Relaxed point defects in Be2GeSiN4 (I-4)

Each is one defect in a periodic cell, named by the atoms that it adds and removes. Nearby atoms may have rearranged, and its site needn't be the most stable one. Unless it was free, the lattice is the bulk crystal's, which may come from another functional.

As in place of one Si atom (AsBe24Ge12N48Si11, charge -1), loosely relaxed in r2SCAN:
96
Lattice="-6.1724 -6.1724 -4.1331 6.1724 -6.1724 -4.1331 4.115 -4.115 8.2662" pbc="T T T"
Be -0.002 -10.276 -6.2
N 1.083 -11.272 -5.222
N -1.093 -9.279 -5.223
N 3.06 -9.276 -5.242
Be 2.082 -10.27 -4.193
Ge -0.005 -8.194 -4.192
Ge 0.017 -12.302 -4.092
Be -2.023 -10.266 -4.099
Ge 4.123 -8.227 -4.132
N 1.161 -9.218 -3.241
N 3.05 -11.263 -3.062
N 5.182 -9.317 -3.064
N -5.182 -7.144 -3.062
N -1.066 -7.147 -3.07
N 3.079 -7.121 -3.062
N -3.061 -5.2 -3.064
N 1.058 -5.213 -3.053
N 5.183 -5.194 -3.056
N -1.001 -11.195 -2.991
Be 2.097 -12.449 -2.061
Si 4.118 -10.29 -2.072
Be -2.116 -8.214 -2.072
Be 2.081 -8.224 -2.086
Be 6.174 -8.221 -2.057
Si -4.13 -6.162 -2.074
Si -0.005 -6.186 -2.071
Si 4.134 -6.162 -2.056
Be -2.052 -4.115 -2.078
Be 2.062 -4.139 -2.039
As 0.256 -10.122 -1.835
N 3.195 -13.381 -1.063
N 5.09 -11.35 -1.081
N 3.181 -9.225 -1.087
N -3.171 -7.209 -1.079
N 0.97 -7.237 -1.082
N 5.106 -7.207 -1.056
N -0.976 -5.123 -1.082
N 0.962 -3.123 -1.079
N 1.072 -11.733 -0.992
N -1.159 -9.114 -1.015
N 3.161 -5.121 -1.047
Ge 1.958 -10.284 -0.101
Ge 2.058 -14.389 0.005
Be 4.104 -12.333 0.001
Ge 6.168 -10.284 -0.006
Be -0.02 -8.231 0.011
Be 4.123 -8.23 -0.005
Ge -2.066 -6.177 0.001
Ge 2.06 -6.187 0.001
Be -0.004 -4.122 -0.007
Ge 2.047 -2.06 -0.007
N 7.236 -7.29 1.049
N 5.116 -13.308 1.074
N 3.089 -11.351 1.054
N 7.24 -11.365 1.065
N -3.138 -9.205 1.103
N 0.976 -9.207 1.104
N 5.114 -9.196 1.066
N -1 -7.25 1.086
N 3.122 -7.261 1.082
N 0.995 -5.095 1.069
N 3.101 -3.142 1.067
Si 2.051 -12.336 2.047
Be 4.096 -10.283 2.029
Si 6.179 -12.332 2.052
Be 0.003 -10.293 2.066
Be 8.225 -10.279 2.078
Si -2.041 -8.252 2.068
Si 2.052 -8.244 2.06
Si 6.172 -8.23 2.063
Be -0.005 -6.174 2.069
Be 4.14 -6.155 2.086
Si 2.053 -4.121 2.057
N 5.206 -11.245 3.014
N 1.086 -3.062 3.048
N 1.075 -11.291 3.053
N -1.075 -9.309 3.058
N 3.018 -9.304 3.054
N 7.146 -9.281 3.062
N 1.084 -7.172 3.053
N 5.174 -7.201 3.058
N 3.015 -5.187 3.052
Be 2.045 -10.293 4.123
Be 6.178 -10.279 4.125
Ge 4.104 -8.254 4.13
Ge -0.004 -8.227 4.129
Be 2.053 -6.179 4.122
Ge 4.068 -4.119 4.145
Be 2.049 -2.061 4.122
Be 6.171 -6.279 4.16
N 3.054 -7.152 5.2
N 5.169 -5.21 5.194
N 7.158 -7.197 5.266
Si 4.112 -6.178 6.189
N 3.147 -5.114 7.185
Be 4.114 -4.114 8.263

As in place of one Si atom (AsBe24Ge12N48Si11, atomic moments summing to 0.6 μB), loosely relaxed in r2SCAN:
96
Lattice="-6.1724 -6.1724 -4.1331 6.1724 -6.1724 -4.1331 4.115 -4.115 8.2662" pbc="T T T"
Be 0.002 -10.282 -6.203
N 1.085 -11.279 -5.219
N -1.09 -9.287 -5.216
N 3.05 -9.282 -5.233
Be 2.086 -10.283 -4.187
Ge -0.009 -8.19 -4.188
Ge 0.018 -12.334 -4.122
Be -2.045 -10.269 -4.121
Ge 4.121 -8.227 -4.135
N 1.141 -9.236 -3.201
N 3.05 -11.262 -3.062
N 5.175 -9.318 -3.06
N -5.179 -7.146 -3.061
N -1.064 -7.147 -3.065
N 3.069 -7.132 -3.058
N -3.057 -5.203 -3.063
N 1.059 -5.21 -3.056
N 5.184 -5.2 -3.056
N -1.022 -11.223 -3.021
Be 2.098 -12.411 -2.067
Si 4.116 -10.292 -2.071
Be -2.108 -8.21 -2.077
Be 2.077 -8.212 -2.079
Be 6.174 -8.229 -2.065
Si -4.123 -6.168 -2.075
Si -0.003 -6.179 -2.069
Si 4.127 -6.166 -2.063
Be -2.053 -4.116 -2.076
Be 2.059 -4.131 -2.052
As 0.142 -10.188 -1.94
N 3.171 -13.365 -1.066
N 5.087 -11.35 -1.078
N 3.151 -9.231 -1.085
N -3.163 -7.219 -1.078
N 0.971 -7.237 -1.08
N 5.096 -7.22 -1.065
N -0.975 -5.12 -1.081
N 3.157 -5.118 -1.058
N 0.965 -3.124 -1.079
N 1.058 -11.578 -0.997
N -1.115 -9.14 -1.018
Ge 2.062 -14.403 0.006
Be 4.117 -12.346 0.003
Ge 2.041 -10.292 -0.019
Ge 6.17 -10.286 -0.006
Be -0.011 -8.219 0.014
Be 4.12 -8.228 -0.001
Ge -2.061 -6.176 -0.002
Ge 2.058 -6.179 0.002
Be -0.004 -4.121 -0.004
Ge 2.048 -2.06 -0.008
N 5.117 -13.315 1.075
N 3.115 -11.37 1.076
N 7.239 -11.368 1.065
N -3.137 -9.2 1.099
N 0.988 -9.208 1.079
N 5.113 -9.197 1.067
N -1 -7.255 1.083
N 3.123 -7.258 1.078
N 7.237 -7.271 1.068
N 0.994 -5.091 1.072
N 3.108 -3.142 1.068
Be 4.115 -10.281 2.048
Si 2.051 -12.346 2.059
Si 6.181 -12.337 2.053
Be 0 -10.293 2.064
Be 8.223 -10.284 2.076
Si -2.048 -8.243 2.071
Si 2.057 -8.237 2.061
Si 6.172 -8.233 2.064
Be -0.004 -6.174 2.067
Be 4.124 -6.171 2.086
Si 2.054 -4.119 2.058
N 5.211 -11.256 3.026
N 1.079 -11.291 3.053
N -1.077 -9.302 3.055
N 3.025 -9.297 3.053
N 7.145 -9.285 3.061
N 1.084 -7.175 3.051
N 5.191 -7.185 3.059
N 3.021 -5.184 3.051
N 1.087 -3.059 3.051
Be 2.049 -10.288 4.124
Be 6.179 -10.281 4.129
Ge 0 -8.231 4.13
Ge 4.109 -8.244 4.132
Be 2.053 -6.181 4.124
Be 2.052 -2.06 4.128
Be 6.165 -6.24 4.166
Ge 4.066 -4.126 4.157
N 3.054 -7.15 5.202
N 7.165 -7.177 5.239
N 5.169 -5.208 5.2
Si 4.111 -6.18 6.195
N 3.146 -5.114 7.185
Be 4.116 -4.118 8.262

As in place of one Si atom (AsBe46Ge23N92Si22, charge +1), relaxed in r2SCAN:
184
Lattice="4.115 -8.2299 -8.2662 10.2874 6.1724 4.1331 6.1724 -10.2874 4.1331" pbc="T T T"
N 5.113 -9.202 -7.189
Si 6.18 -8.233 -6.207
Be 4.114 -6.173 -6.207
Be 8.234 -6.173 -6.202
N 9.316 -11.283 -5.21
N 7.144 -9.291 -5.212
N 5.202 -7.17 -5.211
N 9.316 -7.17 -5.209
N 3.027 -5.174 -5.211
N 7.145 -5.174 -5.21
N 11.258 -5.176 -5.21
Be 6.197 -6.189 -4.16
Ge 4.096 -4.078 -4.168
Be 10.288 -14.402 -4.133
Ge 8.23 -12.343 -4.134
Be 6.178 -10.293 -4.135
Be 10.29 -10.286 -4.133
Ge 8.237 -8.237 -4.138
Ge 12.344 -8.23 -4.133
Be 10.288 -6.174 -4.134
Ge 8.234 -4.115 -4.133
Ge 12.341 -4.116 -4.134
N 11.285 -15.375 -3.056
N 9.289 -13.431 -3.057
N 13.406 -13.432 -3.056
N 7.17 -11.26 -3.057
N 11.286 -11.257 -3.058
N 5.176 -9.315 -3.054
N 9.291 -9.316 -3.056
N 13.406 -9.315 -3.057
N 7.168 -7.147 -3.059
N 11.285 -7.144 -3.057
N 15.393 -7.138 -3.051
N 5.2 -5.169 -3.091
N 9.289 -5.202 -3.057
N 13.403 -5.202 -3.06
N 3.053 -3.03 -3.054
N 7.171 -3.029 -3.057
N 11.282 -3.03 -3.056
N 13.404 -1.087 -3.056
Si 8.221 -14.398 -2.075
Si 12.349 -14.404 -2.072
Be 10.288 -12.337 -2.074
Be 14.4 -12.346 -2.064
Si 8.233 -10.29 -2.069
Si 12.345 -10.287 -2.065
Si 16.455 -10.295 -2.057
Be 6.203 -8.254 -2.084
Be 10.289 -8.23 -2.066
Be 14.394 -8.23 -2.059
As 4.116 -6.173 -2.067
Si 8.236 -6.175 -2.071
Si 12.344 -6.173 -2.067
Si 16.461 -6.168 -2.061
Be 10.288 -4.117 -2.065
Be 14.401 -4.123 -2.074
Si 4.117 -2.052 -2.063
Si 8.232 -2.054 -2.066
Si 12.339 -2.057 -2.073
Be 6.197 -4.086 -2.049
N 11.378 -13.336 -1.082
N 15.488 -13.343 -1.076
N 9.202 -11.349 -1.076
N 13.316 -11.347 -1.075
N 17.432 -11.35 -1.075
N 7.26 -9.23 -1.076
N 11.373 -9.227 -1.076
N 15.487 -9.228 -1.077
N 9.199 -7.232 -1.077
N 13.314 -7.231 -1.074
N 17.431 -7.231 -1.077
N 7.257 -5.112 -1.079
N 11.372 -5.114 -1.075
N 15.487 -5.111 -1.076
N 5.089 -3.12 -1.074
N 9.202 -3.117 -1.077
N 13.31 -3.125 -1.083
N 3.144 -0.998 -1.076
N 7.259 -0.997 -1.076
N 11.372 -0.999 -1.077
N 5.119 -7.259 -1.044
N 3.111 -5.087 -1.045
Be 8.224 -12.339 -0.002
Be 12.348 -12.34 0.002
Be 16.458 -12.346 0.001
Ge 6.172 -10.291 -0.001
Ge 10.289 -10.286 -0.001
Ge 14.399 -10.286 0.002
Ge 18.517 -10.288 0
Be 8.236 -8.235 -0.001
Be 12.344 -8.229 0.001
Be 16.457 -8.23 -0.001
Ge 6.209 -6.156 0.035
Ge 10.288 -6.175 0.001
Ge 14.399 -6.173 0.001
Be 4.134 -4.09 0.027
Be 8.236 -4.11 0.002
Be 12.34 -4.121 0.001
Ge 2.056 -2.055 -0.002
Ge 6.179 -2.051 0.004
Ge 10.284 -2.059 0.001
Ge 14.419 -2.095 -0.035
Be 4.118 0.002 -0.001
Be 8.23 0.003 -0.001
Be 12.319 0.018 -0.027
N 13.317 -1.005 1.043
N 7.231 -11.372 1.077
N 11.346 -11.376 1.077
N 15.462 -11.373 1.076
N 9.227 -9.203 1.076
N 13.34 -9.202 1.077
N 17.455 -9.203 1.075
N 7.239 -7.265 1.083
N 11.346 -7.259 1.077
N 15.461 -7.258 1.075
N 5.113 -5.085 1.078
N 9.225 -5.088 1.076
N 13.342 -5.084 1.078
N 3.116 -3.143 1.075
N 7.234 -3.143 1.077
N 11.345 -3.146 1.076
N 5.113 -0.971 1.076
N 9.228 -0.97 1.076
N 3.119 0.972 1.076
N 7.233 0.972 1.075
N 11.349 0.973 1.073
Be 12.315 2.081 2.049
Be 8.231 -10.287 2.066
Be 12.345 -10.286 2.067
Be 16.456 -10.287 2.064
Si 6.172 -8.236 2.074
Si 10.288 -8.231 2.067
Si 14.4 -8.23 2.065
Be 4.115 -6.172 2.074
Be 8.237 -6.173 2.075
Be 12.344 -6.174 2.067
Be 16.457 -6.171 2.064
Si 6.177 -4.107 2.074
Si 10.284 -4.119 2.069
Si 14.399 -4.12 2.07
Be 4.117 -2.057 2.066
Be 8.232 -2.056 2.069
Be 12.32 -2.089 2.084
Si 6.174 0.002 2.065
Si 10.282 0.002 2.063
Be 8.228 2.057 2.066
N 7.144 -9.292 3.058
N 11.259 -9.29 3.056
N 15.374 -9.289 3.056
N 5.201 -7.171 3.056
N 9.316 -7.172 3.059
N 13.431 -7.17 3.056
N 17.545 -7.169 3.056
N 7.144 -5.174 3.057
N 11.258 -5.177 3.057
N 15.372 -5.174 3.057
N 9.316 -3.056 3.056
N 13.429 -3.053 3.059
N 7.144 -1.059 3.056
N 11.26 -1.062 3.054
N 9.318 1.059 3.055
N 11.257 3.056 3.056
Ge 8.231 -8.231 4.133
Ge 12.344 -8.23 4.132
Ge 16.452 -8.224 4.128
Be 10.288 -6.175 4.134
Be 14.399 -6.173 4.133
Ge 8.232 -4.114 4.135
Ge 12.337 -4.121 4.139
Be 10.281 -2.064 4.137
Be 10.281 2.061 4.131
Be 10.286 6.171 4.134
Be 14.385 -2.083 4.161
Ge 12.309 -0.018 4.168
N 11.285 -7.144 5.21
N 15.398 -7.143 5.21
N 13.404 -5.201 5.21
N 11.284 -3.03 5.212
N 15.401 -3.03 5.21
N 13.405 -1.088 5.211
Si 12.345 -6.175 6.201
Si 16.455 -6.17 6.199
Be 14.401 -4.118 6.202
N 15.487 -5.112 7.19
